Relaxed structures from a DFT study of these cases:
- an O vacancy with added N near the interface of amorphous HfO2 on amorphous InGa3Zn2O8
- an O vacancy near the interface of amorphous HfO2 on amorphous InGa3Zn2O8

They can include metastable forms and reference structures, such as a clean host or a free molecule. Learned potentials proposed many of the starting structures, and made any amorphous part.

A periodic cell (Ga30Hf40In10NO159Zn20, charge +4, net moment 1 μB), relaxed in r2SCAN:
260
Lattice="11 0 0 0 11 0 0 0 25.96" pbc="T T T"
O 6.301 8.43 0.04
Ga 0.842 5.002 0.189
O 0.51 1.406 0.436
Ga 1.813 9.367 0.567
O 4.399 10.947 0.647
O 4.503 5.755 0.759
O 0.596 8.015 0.773
Zn 4.82 1.864 0.911
O 3.445 8.469 0.939
In 9.574 2.468 0.982
O 10.232 5.907 0.971
O 7.694 9.95 1.417
O 1.792 5.632 1.696
O 7.202 5.871 1.711
Zn 7.257 0.846 1.805
Zn 7.128 7.956 1.792
In 9.781 9.87 1.891
O 0.981 10.367 1.935
O 3.148 1.955 2.015
Zn 5.713 4.575 2.048
Ga 1.352 1.334 2.134
Ga 4.55 9.766 2.097
O 6.182 2.623 2.168
Zn 2.654 3.845 2.181
Ga 0.425 6.864 2.314
In 3.437 6.809 2.435
O 9.142 7.841 2.37
O 9.35 0.91 2.474
O 0.789 3.146 2.536
O 8.885 3.686 2.537
Ga 8.916 5.552 2.524
O 5.293 8.083 2.823
O 5.783 0.062 3.033
O 4.104 4.716 3.238
O 1.638 7.901 3.265
O 3.352 10.207 3.438
Zn 4.081 1.082 3.578
Zn 7.53 2.884 3.628
O 10.57 5.797 3.591
Ga 1.526 9.742 3.712
O 1.155 0.767 4.033
Ga 0.291 4.145 4.002
O 8.13 6.049 4.247
O 10.265 9.684 4.162
In 10.064 0.863 4.495
In 9.044 7.919 4.504
Ga 6.724 10.609 4.515
O 3.635 6.837 4.645
Ga 5.514 7.796 4.665
O 7.114 8.855 4.758
O 7.994 0.967 4.934
O 10.249 2.994 5.045
Ga 3.55 4.94 4.995
O 3.68 2.109 5.105
O 1.729 4.636 5.111
O 6.674 3.533 5.179
Ga 7.28 5.188 5.585
O 1.696 9.416 5.594
O 5.911 6.373 5.75
Ga 2.739 7.958 5.795
In 1.98 1.253 5.915
O 5.865 0.181 6.053
Zn 5.106 2.809 6.135
O 4.53 8.632 6.23
Zn 10.939 9.344 6.403
O 9.723 7.833 6.498
O 10.866 0.378 6.557
Ga 7.478 1.089 6.74
O 4.017 4.44 6.738
Ga 10.411 3.258 6.841
Zn 1.594 5.09 7.05
Ga 4.714 10.25 7.116
O 1.166 2.704 7.224
O 2.043 7.049 7.222
O 3.089 0.118 7.344
O 8.122 5.161 7.255
Zn 5.471 7.207 7.383
O 10.708 4.947 7.49
O 6.323 2.235 7.6
Ga 9.527 6.373 7.577
O 8.35 10.663 7.649
O 9.082 2.231 7.663
Ga 9.961 0.469 8.208
O 7.166 7.517 8.392
In 7.644 3.631 8.628
Ga 4.134 4.507 8.627
Ga 7.551 9.285 8.588
O 0.278 9.745 8.563
O 5.811 10.027 8.637
Ga 2.094 10.248 8.646
Zn 1.779 2.279 8.915
O 4.448 6.559 8.873
Ga 2.68 7.162 8.962
O 3.759 2.675 9.096
O 2.33 5.135 9.116
O 3.38 9.014 9.055
Zn 5.531 1.556 9.226
O 5.861 4.481 9.296
O 9.947 6.969 9.332
O 2.004 0.533 9.93
In 6.341 6.394 9.989
Ga 10.741 8.594 9.964
O 8.808 9.29 10.035
O 9.931 0.851 10.052
O 7.22 2.222 10.182
O 1.424 7.597 10.273
Ga 4.691 9.698 10.282
O 8.169 4.95 10.518
O 4.874 0.477 10.647
O 1.092 2.806 10.697
Ga 1.766 4.539 10.777
Ga 9.712 5.868 10.763
Ga 8.353 1.055 10.992
O 6.165 8.616 11.027
Zn 0.543 0.348 11.135
In 3.393 1.897 11.081
O 3.373 4.029 11.547
O 0.166 5.09 11.531
Ga 7.822 9.177 11.576
O 0.332 9.399 11.707
Zn 7.352 3.632 11.786
O 5.487 6.232 11.826
O 3.63 9.051 11.871
Ga 1.883 8.262 11.986
O 7.646 10.849 12.24
O 9.748 6.995 12.322
In 10.577 2.914 12.37
O 8.587 2.178 12.479
Ga 4.679 4.789 12.524
Zn 5.188 7.926 12.634
N 8.898 7.957 12.706
O 3.233 1.076 12.905
O 0.363 1.03 12.959
O 1.964 6.669 12.95
O 5.963 3.584 13.062
O 1.25 3.645 13.508
Zn 3.397 10.265 13.488
Zn 10.584 10.314 13.585
O 9.688 4.361 13.659
O 9.377 8.653 13.699
Hf 0.412 5.478 13.766
Hf 7.505 1.037 14.155
Hf 2.017 1.907 14.284
O 4.273 5.324 14.255
O 2.339 8.803 14.251
O 5.037 7.928 14.511
Hf 3.154 6.964 14.749
O 8.93 10.905 14.749
O 5.892 1.947 15.13
O 6.21 10.514 15.108
Hf 5.372 3.883 15.231
O 2.969 0.223 15.295
O 8.702 2.322 15.32
O 1.716 5.592 15.328
O 3.295 3.015 15.407
O 10.198 6.137 15.401
O 0.348 10.466 15.355
Zn 9.731 8.073 15.547
O 7.092 4.98 15.587
Hf 9.009 4.328 15.657
O 0.773 1.964 15.871
Hf 6.067 8.67 16.132
Hf 4.773 0.565 16.226
Hf 10.031 0.864 16.176
Hf 1.88 9.558 16.267
O 8.041 8.213 16.369
O 2.709 7.547 16.665
O 0.267 8.213 16.671
O 4.37 9.572 16.825
O 10.953 4.19 16.864
Hf 0.729 6.285 17.041
Hf 1.938 3.27 17.057
O 5.352 3.956 17.236
O 5.472 7.033 17.333
O 8.514 4.393 17.63
O 9.606 10.395 17.587
O 3.435 2.033 17.839
O 5.776 0.957 17.868
O 9.595 1.889 17.926
Hf 6.799 5.451 17.892
O 2.16 5.031 18.03
O 2.168 10.416 18.014
O 6.609 9.422 18.163
Hf 8.475 8.752 18.304
Hf 3.863 7.882 18.457
O 1.034 2.326 18.643
Hf 10.187 3.714 18.811
O 10.777 5.862 18.848
O 8.016 6.829 18.84
Hf 5.208 2.745 18.925
O 1.846 7.707 19.179
Hf 9.818 0.466 19.334
Hf 2.394 0.951 19.288
O 6.223 4.517 19.584
O 3.956 6.275 19.627
O 10.056 8.388 19.584
Hf 6.055 10.799 19.588
O 4.401 9.266 19.83
O 6.832 1.894 19.935
O 8.218 10.406 19.948
Hf 1.764 5.734 19.983
O 0.624 10.885 20.025
O 4.361 0.996 20.087
O 8.873 4.495 20.177
O 9.704 2.09 20.545
O 4.089 3.47 20.477
O 0.599 4.095 20.468
Hf 9.437 6.449 20.467
Hf 0.747 8.861 20.541
O 2.149 1.76 21.249
Hf 7.583 3.281 21.214
Hf 4.741 5.296 21.286
O 0.379 6.878 21.314
O 8.08 7.733 21.366
O 6.226 10.051 21.517
Hf 0.37 2.465 21.66
O 2.679 5.749 21.772
O 2.333 8.587 21.948
Hf 4.421 9.054 21.924
Hf 8.145 9.649 22.013
O 10.3 9.653 21.982
Hf 4.073 2.047 22.084
O 6.637 4.911 22.062
O 5.338 7.207 22.066
O 9.138 5.704 22.425
O 6.116 2.217 22.514
O 3.998 10.997 22.537
O 8.646 2.918 22.947
O 4.15 4.038 22.941
Hf 7.282 6.665 22.969
Hf 1.667 6.919 23.095
O 0.377 1.075 23.34
O 0.462 3.609 23.258
O 8.691 10.875 23.599
O 7.455 8.645 23.673
Hf 10.691 10.275 23.855
Hf 9.605 4.459 23.957
O 0.33 8.315 23.956
O 3.155 1.802 24.13
O 4.285 8.947 24.056
Hf 7.074 2.178 24.35
O 3.113 6.419 24.419
O 0.344 5.907 24.512
O 5.823 5.97 24.52
O 6.046 0.31 24.597
Hf 3.9 10.896 24.569
O 8.568 6.36 24.726
Hf 1.251 2.286 24.757
Hf 4.135 4.521 24.835
O 1.885 10.361 24.998
O 8.099 3.78 25.24
Hf 7.497 10.038 25.262
O 5.442 3.04 25.386
Hf 10.178 7.43 25.393
Hf 4.672 7.484 25.391
O 10.692 3.605 25.6
O 9.625 9.468 25.583
O 2.349 3.895 25.654
Zn 7.215 5.388 25.829
O 8.094 1.185 25.925

A periodic cell (Ga30Hf40In10NO159Zn20, charge +4, net moment 1 μB), relaxed in r2SCAN:
260
Lattice="11 0 0 0 11 0 0 0 25.96" pbc="T T T"
O 6.339 8.402 0.01
Ga 0.869 4.962 0.171
O 0.593 1.445 0.467
Ga 1.839 9.414 0.564
O 4.537 5.773 0.744
O 4.438 10.96 0.653
O 0.606 8.067 0.802
Zn 4.845 1.879 0.936
O 10.276 5.9 0.949
O 3.467 8.487 0.92
In 9.682 2.447 1.035
O 7.712 9.968 1.371
O 1.842 5.629 1.655
O 7.234 5.883 1.713
Zn 7.292 0.841 1.81
Zn 7.15 7.98 1.798
In 9.795 9.863 1.892
O 1.008 10.397 1.941
Zn 5.732 4.59 2.018
O 3.198 1.975 2.067
O 6.23 2.636 2.146
Ga 4.576 9.78 2.11
Ga 1.407 1.34 2.186
Zn 2.687 3.863 2.242
Ga 0.492 6.852 2.299
In 3.477 6.829 2.437
O 9.139 7.825 2.367
O 9.355 0.906 2.523
O 8.951 3.711 2.526
Ga 8.963 5.584 2.518
O 0.835 3.159 2.588
O 5.319 8.094 2.824
O 5.819 0.06 3.09
O 4.132 4.76 3.275
O 1.686 7.893 3.264
O 3.353 10.185 3.431
Zn 4.08 1.039 3.627
Zn 7.581 2.913 3.579
O 10.637 5.801 3.583
Ga 1.503 9.73 3.724
O 1.184 0.764 4.085
Ga 0.331 4.149 4.069
O 10.349 9.653 4.088
O 8.219 6.045 4.264
In 9.142 7.916 4.533
In 10.102 0.818 4.558
Ga 6.752 10.583 4.581
O 3.679 6.896 4.684
Ga 5.568 7.792 4.669
O 7.178 8.821 4.731
O 8.052 0.877 5.044
O 10.315 2.97 5.102
O 6.714 3.511 5.131
Ga 3.597 5.007 5.051
O 3.693 1.98 5.197
O 1.769 4.694 5.19
Ga 7.333 5.155 5.552
O 1.756 9.483 5.622
O 5.968 6.349 5.723
Ga 2.844 8.052 5.849
In 2.016 1.094 6.035
Zn 5.152 2.776 6.081
O 5.948 0.041 6.191
O 4.628 8.61 6.32
O 10.868 0.257 6.634
O 9.804 7.807 6.557
O 4.142 4.416 6.731
Zn 0.106 9.244 6.656
Ga 7.514 0.986 6.844
Ga 10.504 3.213 6.908
Zn 1.542 5.299 7.058
O 8.111 5.141 7.248
O 1.178 2.536 7.35
O 2.059 7.219 7.285
Ga 4.813 10.161 7.321
Zn 5.68 7.175 7.389
O 3.207 0.088 7.525
O 10.705 4.945 7.484
O 6.316 2.2 7.575
Ga 9.487 6.358 7.645
O 9.114 2.196 7.686
O 8.387 10.608 7.84
Ga 9.987 0.493 8.277
O 7.32 7.437 8.502
In 7.638 3.593 8.586
Ga 4.153 4.505 8.609
O 0.442 9.706 8.734
O 4.528 6.564 8.8
Ga 7.686 9.208 8.835
O 5.92 9.87 8.837
Ga 2.228 10.353 8.919
O 2.352 5.184 9.013
Ga 2.809 7.243 9.001
Zn 1.787 2.378 9.123
Zn 5.419 1.565 9.186
O 3.759 2.744 9.301
O 3.487 9.065 9.259
O 5.864 4.452 9.353
O 10.04 6.857 9.424
O 2.03 0.707 10.136
O 9.887 0.769 10.135
O 7.183 2.099 10.06
In 6.307 6.377 10.072
Ga 10.889 8.465 10.069
O 8.934 9.134 10.278
O 0.41 3.228 10.384
O 1.61 7.535 10.386
O 8.143 4.793 10.457
Ga 4.846 9.66 10.504
Ga 1.519 4.715 10.595
O 4.929 0.474 10.697
Ga 9.666 5.688 10.787
Ga 8.267 1.001 11.003
Zn 0.521 0.23 11.146
O 6.377 8.476 11.269
In 3.735 2.019 11.433
Zn 6.992 3.462 11.57
O 2.848 4.016 11.647
O 0.236 5.544 11.664
O 5.043 6.261 11.69
O 0.475 9.298 11.758
Ga 8.022 9.112 11.903
Ga 2.056 8.245 12.145
O 3.803 9.056 12.066
In 10.411 2.829 12.245
O 7.566 10.847 12.289
Ga 4.26 4.834 12.428
O 8.358 2.213 12.456
O 5.322 3.295 12.481
N 8.772 6.258 12.694
Zn 5.281 7.801 12.8
O 0.095 0.942 12.89
O 7.62 6.232 12.866
O 3.098 0.908 13.024
O 2.141 6.577 13.038
O 9.143 8.624 13.262
O 9.675 4.429 13.425
Zn 10.48 10.014 13.409
O 1.076 3.329 13.64
Hf 0.618 5.245 13.758
Zn 3.834 10.197 13.782
Hf 7.363 0.957 14.132
O 4.198 5.275 14.224
O 2.206 8.759 14.246
Hf 1.671 1.431 14.336
O 5.005 7.915 14.679
Hf 3.158 6.996 14.829
O 7.043 4.66 14.908
O 5.653 10.518 14.879
O 5.827 1.957 15.011
Zn 9.338 7.753 14.984
O 8.716 2.292 15.137
O 0.2 10.64 15.063
Hf 5.244 3.851 15.184
O 10.244 6.007 15.226
O 8.437 10.759 15.17
O 1.784 5.541 15.397
O 3.242 2.626 15.544
Hf 8.879 4.282 15.463
O 2.802 10.995 15.473
O 0.628 1.884 16.024
Hf 9.827 0.9 16.183
O 7.879 7.865 16.217
Hf 1.451 9.508 16.208
Hf 4.533 0.834 16.286
Hf 6.077 8.917 16.281
O 10.744 8.137 16.597
O 2.493 7.702 16.658
O 10.902 4.155 16.878
Hf 0.594 6.187 16.974
O 5.348 4.15 17.112
Hf 1.835 3.054 17.185
O 8.325 4.655 17.348
O 4.589 9.876 17.293
O 5.349 7.348 17.43
O 9.993 10.476 17.639
O 5.915 1.25 17.701
O 9.42 1.973 17.895
Hf 6.722 5.818 17.925
Hf 8.944 8.651 17.883
O 7.222 9.759 17.947
O 2.049 10.169 17.947
O 3.438 1.905 17.963
O 2.071 4.931 18.024
Hf 3.557 8.253 18.442
O 0.963 1.963 18.71
Hf 10.027 3.792 18.78
O 10.657 5.902 18.775
O 8.046 7.032 18.819
Hf 5.251 2.943 18.869
O 1.604 7.701 19.079
Hf 10.128 0.638 19.313
Hf 6.521 0.176 19.398
Hf 2.662 0.587 19.42
O 5.979 4.915 19.464
O 3.794 6.593 19.641
O 10.035 8.479 19.588
O 6.947 2.258 19.826
Hf 1.738 5.792 19.91
O 8.679 4.623 19.979
O 3.503 9.604 20.007
O 4.669 1.067 20.051
O 0.778 10.869 20.229
O 8.432 10.918 20.17
O 0.584 4.112 20.306
O 4.146 3.537 20.445
Hf 9.408 6.517 20.432
O 9.797 2.278 20.521
Hf 0.79 8.858 20.604
O 6.208 9.88 21.002
O 2.349 1.739 21.169
Hf 4.697 5.426 21.188
O 0.335 6.855 21.3
Hf 7.722 3.386 21.358
O 8.132 7.738 21.416
Hf 0.556 2.502 21.548
O 2.626 5.677 21.72
Hf 4.395 9.137 21.869
Hf 8.129 9.694 21.894
Hf 4.224 2.116 22.047
O 6.594 4.967 21.974
O 5.311 7.268 22.019
O 10.276 9.555 21.991
O 2.306 8.515 22.052
O 9.062 5.524 22.319
O 4.204 0.048 22.528
O 6.257 2.247 22.49
O 4.221 4.072 22.906
Hf 7.231 6.7 22.943
O 8.726 2.853 23.032
Hf 1.664 6.855 23.085
O 0.529 3.593 23.181
O 0.42 1.049 23.259
O 7.248 8.746 23.543
O 8.688 10.842 23.541
Hf 10.684 10.264 23.802
Hf 9.642 4.474 23.947
O 0.383 8.311 23.988
O 4.27 8.987 24.023
O 3.198 1.813 24.065
Hf 7.133 2.223 24.409
O 3.131 6.413 24.396
O 0.334 5.882 24.498
O 5.827 6.006 24.484
O 6.087 0.359 24.63
O 8.593 6.481 24.625
Hf 3.952 10.934 24.567
Hf 1.284 2.241 24.711
Hf 4.159 4.528 24.807
O 1.93 10.432 25.008
O 8.074 3.915 25.176
Hf 7.504 10.022 25.201
O 5.452 3.053 25.394
Hf 10.221 7.446 25.402
Hf 4.665 7.52 25.359
O 9.617 9.464 25.537
O 10.708 3.57 25.556
O 2.362 3.882 25.587
Zn 7.243 5.525 25.808
O 8.179 1.249 25.923

A periodic cell (Ga30Hf40In10NO159Zn20, charge +3), relaxed in r2SCAN:
260
Lattice="11 0 0 0 11 0 0 0 25.96" pbc="T T T"
O 6.33 8.4 0.002
Ga 0.867 4.939 0.175
O 0.58 1.402 0.445
Ga 1.825 9.378 0.565
O 4.391 10.949 0.652
O 4.526 5.755 0.753
O 0.574 8.055 0.827
Zn 4.832 1.857 0.939
O 3.456 8.469 0.929
In 9.676 2.458 1.046
O 10.267 5.877 0.957
O 7.703 9.967 1.359
O 1.823 5.607 1.667
O 7.198 5.866 1.71
Zn 7.292 0.85 1.781
Zn 7.112 7.971 1.784
In 9.784 9.84 1.869
O 1.008 10.372 1.945
Zn 5.718 4.566 2.026
O 3.173 1.962 2.066
Ga 4.54 9.777 2.116
Ga 1.387 1.313 2.158
O 6.211 2.619 2.17
Zn 2.66 3.841 2.224
Ga 0.468 6.827 2.306
In 3.465 6.808 2.438
O 9.081 7.808 2.358
O 9.358 0.891 2.485
O 0.778 3.134 2.535
O 8.898 3.701 2.546
Ga 8.909 5.578 2.531
O 5.288 8.092 2.843
O 5.783 0.065 3.033
O 1.671 7.877 3.249
O 4.109 4.739 3.257
O 3.341 10.203 3.465
Zn 4.083 1.069 3.638
Zn 7.537 2.904 3.648
O 10.574 5.797 3.58
Ga 1.503 9.713 3.725
Ga 0.264 4.132 4.011
O 1.145 0.759 4.059
O 10.264 9.662 4.08
O 8.13 6.05 4.269
In 10.05 0.815 4.52
In 9.038 7.929 4.509
Ga 6.706 10.63 4.537
O 3.624 6.858 4.686
Ga 5.499 7.823 4.701
O 7.104 8.876 4.765
O 7.977 0.983 4.951
O 10.236 2.968 5.048
Ga 3.526 4.969 5.012
O 3.653 2.112 5.147
O 1.707 4.646 5.109
O 6.642 3.567 5.182
Ga 7.262 5.216 5.613
O 1.635 9.376 5.599
O 5.907 6.414 5.799
In 1.94 1.255 5.947
Ga 2.728 7.965 5.858
O 5.827 0.207 6.06
Zn 5.067 2.863 6.164
O 4.504 8.66 6.266
O 9.709 7.824 6.498
O 10.819 0.328 6.588
Zn 10.952 9.29 6.559
Ga 7.449 1.134 6.763
Ga 10.365 3.261 6.848
O 3.955 4.491 6.771
Zn 1.564 5.137 7.057
Ga 4.661 10.296 7.133
O 1.111 2.696 7.238
O 8.093 5.191 7.285
O 1.991 7.095 7.293
O 2.998 0.085 7.369
O 10.682 4.961 7.448
Zn 5.399 7.212 7.439
O 6.271 2.272 7.611
Ga 9.51 6.389 7.622
O 9.025 2.243 7.659
O 8.277 10.686 7.677
Ga 9.91 0.442 8.245
O 7.072 7.58 8.453
In 7.59 3.674 8.658
Ga 4.073 4.57 8.678
Ga 7.437 9.352 8.652
O 0.17 9.744 8.687
O 5.708 10.115 8.675
Ga 1.992 10.264 8.719
Zn 1.744 2.359 8.941
O 4.354 6.606 8.938
O 3.716 2.734 9.119
Ga 2.564 7.204 9.08
Zn 5.459 1.574 9.234
O 2.251 5.19 9.173
O 3.272 9.037 9.151
O 5.816 4.56 9.302
O 9.872 6.976 9.355
O 1.957 0.609 9.935
O 9.881 0.927 10.064
In 6.27 6.459 10.059
O 8.669 9.411 10.106
O 7.141 2.251 10.177
Ga 10.565 8.6 10.202
O 1.31 7.656 10.428
Ga 4.562 9.752 10.362
O 8.115 4.954 10.546
O 4.788 0.532 10.683
O 1.064 2.871 10.729
Ga 1.726 4.616 10.855
Ga 9.617 5.931 10.862
Ga 8.292 1.101 10.983
O 6.017 8.68 11.042
In 3.335 1.947 11.136
Zn 0.511 0.471 11.154
O 3.351 4.064 11.557
O 0.107 5.133 11.595
Ga 7.659 9.255 11.632
Zn 7.289 3.652 11.796
O 0.312 9.586 11.81
O 5.438 6.299 11.908
N 9.622 7.478 12.036
O 3.544 9.105 11.976
Ga 1.78 8.263 12.186
O 7.445 10.955 12.216
In 10.526 2.977 12.371
O 8.544 2.214 12.467
Ga 4.614 4.849 12.56
O 8.38 7.888 12.652
Zn 5.131 7.997 12.711
O 2.157 6.531 12.911
O 0.296 1.131 12.995
O 3.175 1.076 12.956
O 5.898 3.624 13.058
O 10.489 7.384 13.153
O 1.268 3.627 13.546
Zn 10.498 10.322 13.465
Zn 3.365 10.239 13.592
O 9.677 4.396 13.69
Hf 0.452 5.482 13.8
Hf 7.4 0.974 14.122
O 2.095 8.711 14.193
Hf 1.957 1.883 14.312
O 4.254 5.318 14.329
O 4.95 8.08 14.614
O 8.875 10.78 14.598
Hf 3.166 6.986 14.749
Zn 9.251 7.577 14.719
O 5.804 1.946 15.07
O 6.157 10.552 15.135
Hf 5.367 3.882 15.228
O 0.246 10.486 15.202
O 8.622 2.24 15.279
O 2.962 0.037 15.36
O 1.704 5.684 15.361
O 3.253 2.877 15.544
O 7.103 4.963 15.546
O 10.16 6.001 15.515
Hf 8.981 4.237 15.685
O 0.726 1.881 15.923
O 8.051 8.073 16.024
Hf 9.969 0.856 16.095
Hf 1.542 9.454 16.219
Hf 4.712 0.667 16.308
Hf 6.152 8.799 16.269
O 2.671 7.677 16.634
O 10.944 8.12 16.77
O 10.986 4.092 16.94
Hf 0.669 6.202 17.063
Hf 1.899 3.03 17.238
O 5.338 4.014 17.215
O 4.663 9.772 17.28
O 5.468 7.197 17.415
O 8.46 4.372 17.635
O 9.905 10.445 17.568
O 6.021 1.159 17.753
Hf 6.787 5.585 17.848
Hf 9.033 8.561 17.833
O 3.524 1.81 17.901
O 9.59 1.904 17.866
O 2.106 10.186 17.93
O 2.168 4.891 18.033
O 7.254 9.603 17.999
Hf 3.681 8.109 18.434
O 1.072 1.876 18.708
O 8.173 6.874 18.663
Hf 10.087 3.701 18.842
Hf 5.296 2.827 18.903
O 10.753 5.807 18.862
O 1.701 7.604 19.057
Hf 10.185 0.54 19.263
Hf 6.585 0.059 19.404
Hf 2.716 0.531 19.39
O 6.126 4.759 19.515
O 3.894 6.472 19.634
O 10.097 8.432 19.576
O 7.008 2.135 19.856
Hf 1.804 5.694 19.941
O 3.579 9.492 19.981
O 4.7 0.994 20.06
O 8.841 4.554 20.174
O 0.833 10.785 20.208
O 8.494 10.837 20.158
O 0.722 4.004 20.347
Hf 9.452 6.494 20.438
O 9.881 2.162 20.49
O 4.166 3.48 20.456
Hf 0.865 8.789 20.569
O 6.25 9.843 21.047
O 2.378 1.649 21.183
Hf 4.767 5.359 21.201
Hf 7.686 3.328 21.333
O 0.396 6.802 21.299
O 8.098 7.707 21.343
Hf 0.589 2.403 21.562
O 2.7 5.665 21.746
Hf 4.433 9.089 21.864
Hf 8.189 9.649 21.881
O 6.646 4.929 22.033
O 5.34 7.224 22.02
O 10.327 9.489 21.991
Hf 4.227 2.056 22.053
O 2.334 8.485 22.059
O 9.135 5.661 22.418
O 6.252 2.195 22.511
O 4.218 10.998 22.536
O 4.244 4.02 22.919
O 8.735 2.852 22.992
Hf 7.275 6.692 22.955
Hf 1.683 6.828 23.087
O 0.528 3.54 23.187
O 0.452 1 23.269
O 7.302 8.715 23.543
O 8.726 10.809 23.533
Hf 10.719 10.215 23.802
Hf 9.664 4.443 23.926
O 0.406 8.268 24.006
O 4.282 8.942 24.025
O 3.201 1.77 24.076
Hf 7.131 2.21 24.407
O 3.131 6.378 24.418
O 0.344 5.848 24.505
O 5.824 5.981 24.491
O 6.09 0.333 24.648
Hf 3.948 10.887 24.567
Hf 1.289 2.22 24.714
O 8.562 6.489 24.698
Hf 4.166 4.506 24.807
O 1.923 10.376 24.999
O 8.09 3.892 25.16
Hf 7.522 10.005 25.189
O 5.463 3.035 25.411
Hf 10.219 7.408 25.404
Hf 4.669 7.487 25.367
O 9.631 9.44 25.541
O 10.711 3.55 25.563
O 2.37 3.853 25.604
Zn 7.239 5.482 25.812
O 8.19 1.242 25.909
